Relaxed surfaces of As2Sb2Se3 (R-3m)

Miller indices refer to the conventional cell with roughly a = 4.0 Å, c = 39.0 Å. A slab's termination, or an adsorbate's site, needn't be the most stable one. Unless it was free, the lattice is the bulk crystal's, which may come from another functional.

A (0001) slab (2 As, 2 Sb and 3 Se atoms), relaxed in r2SCAN+rVV10 with the first 3 atoms held:
7
Lattice="3.9386 0 0 -1.9693 3.4109 0 0 0 25.0322" pbc="T T F"
Se 1.969 1.137 10.893
Sb 0 0 12.481
Se 0 2.274 14.393
As 0 0 7.117
As 0 2.274 8.37
Sb 1.969 1.137 16.312
Se 0 0 17.887

A (1 0 -1 10) slab (16 As, 16 Sb and 24 Se atoms), relaxed in r2SCAN+rVV10 with the first 24 atoms held:
56
Lattice="7.8772 0 0 0 17.4617 0 0 0 24.6827" pbc="T T F"
Se 0 4.137 10.494
Se 3.939 4.137 10.494
Sb 1.969 2.191 10.666
Sb 5.908 2.191 10.666
Se 0 0 11.047
Se 3.939 0 11.047
Sb 1.969 15.271 11.428
Sb 5.908 15.271 11.428
Se 0 13.325 11.6
Se 3.939 13.325 11.6
As 0 8.996 12.318
As 3.939 8.996 12.318
As 1.969 10.687 12.365
As 5.908 10.687 12.365
Se 1.969 6.358 13.083
Se 5.908 6.358 13.083
Sb 0 4.412 13.254
Sb 3.939 4.412 13.254
Se 1.969 2.221 13.636
Se 5.908 2.221 13.636
Sb 0 0.03 14.017
Sb 3.939 0.03 14.017
Se 1.969 15.546 14.189
Se 5.908 15.546 14.189
As 1.132 6.673 7.469
As 6.742 6.672 7.472
Se 1.971 1.774 8.118
Se 5.907 1.774 8.118
Sb -0.001 17.131 8.31
Sb 3.94 17.15 8.306
Se 1.968 15.165 8.538
Se 5.91 15.16 8.529
Se 5.901 10.988 8.944
Sb 0.001 12.744 8.944
Sb 3.938 12.746 8.946
Se 1.978 10.977 8.972
As 1.842 7.047 9.81
As 6.035 7.049 9.812
As 3.933 8.626 9.787
As 0.004 8.734 9.909
As 5.904 10.949 14.773
As 1.975 11.057 14.896
As 4.066 12.636 14.872
As 7.75 12.634 14.87
Sb 1.969 6.936 15.737
Sb 5.907 6.938 15.739
Se 0.007 8.695 15.738
Se 3.93 8.706 15.711
Se 3.94 4.518 16.145
Se 7.876 4.522 16.153
Sb 1.968 2.532 16.376
Sb 5.909 2.552 16.373
Se 0.001 0.447 16.565
Se 3.936 0.447 16.565
As 4.776 13.01 17.213
As 7.043 13.01 17.211

A (10-14) slab (16 As, 16 Sb and 24 Se atoms), relaxed in r2SCAN+rVV10 with the first 20 atoms held:
56
Lattice="7.8772 0 0 0 14.0114 0 0 0 27.185" pbc="T T F"
Sb 1.969 2.177 11.276
Sb 5.908 2.177 11.276
Se 0 4.048 11.836
Se 3.939 4.048 11.836
As 1.969 6.783 12.1
As 5.908 6.783 12.1
As 0 8.336 12.769
As 3.939 8.336 12.769
Se 1.969 11.07 13.033
Se 5.908 11.07 13.033
Sb 0 12.942 13.593
Sb 3.939 12.942 13.593
Se 1.969 1.107 14.048
Se 5.908 1.107 14.048
Sb 0 3.284 14.503
Sb 3.939 3.284 14.503
Se 1.969 5.155 15.063
Se 5.908 5.155 15.063
As 0 7.89 15.326
As 3.939 7.89 15.326
Sb 0 10.954 7.156
Se 1.941 12.618 7.484
Se 5.937 12.618 7.484
Sb 0 0.708 8.015
Sb 3.939 1.134 8.056
Se 1.957 2.763 8.545
Se 5.921 2.763 8.545
As 0 5.623 9.144
As 3.939 5.513 9.243
Se 0 9.891 9.608
As 1.978 7.027 9.669
As 5.899 7.027 9.669
Se 3.939 9.938 9.704
Sb 2.061 11.674 10.286
Sb 5.816 11.674 10.286
Se 0 0.061 10.649
Se 3.939 13.971 10.704
As 1.971 9.463 15.747
As 5.907 9.463 15.747
Se 3.939 12.098 16.538
Se 0 12.113 16.655
Sb 1.91 0.16 17.039
Sb 5.967 0.16 17.039
Se 0 2.249 17.241
Se 3.939 2.207 17.53
Sb 1.951 4.768 17.763
Sb 5.926 4.768 17.763
As 1.981 9.213 18.192
As 5.896 9.213 18.192
Se 3.939 6.421 18.323
Se 0 6.451 18.304
As 3.939 10.777 18.63
As 0 10.712 18.724
Se 1.914 13.714 19.609
Se 5.964 13.714 19.609
Sb 3.939 1.237 20.018

A (10-17) slab (8 As, 8 Sb and 12 Se atoms), relaxed in r2SCAN+rVV10 with the first 14 atoms held:
28
Lattice="3.9386 0 0 -1.9693 15.459 0 0 0 23.3825" pbc="T T F"
As 1.969 6.9 10.064
Se 1.969 11.288 10.081
Se 0 0 10.229
Sb 1.969 2.224 10.22
Sb 0 13.235 10.238
Se 0 4.171 10.377
As 0 8.559 10.394
As 0 8.656 12.988
Se 0 13.044 13.006
Sb 0 3.98 13.144
Se 1.969 1.756 13.153
Sb 1.969 14.991 13.162
Se 1.969 5.927 13.301
As 1.969 10.315 13.318
Se 0 9.306 7.171
Sb 0 0.17 7.381
Sb 1.97 11.06 7.364
Se 1.97 2.182 7.546
Se -0.001 13.571 7.496
As 0 4.943 7.73
As 1.97 6.549 7.665
As 1.969 10.666 15.718
As 0 12.272 15.653
Se 1.969 15.033 15.836
Se 0.001 3.645 15.887
Sb 1.969 1.586 16.002
Sb 1.969 6.155 16.019
Se 0 7.909 16.211
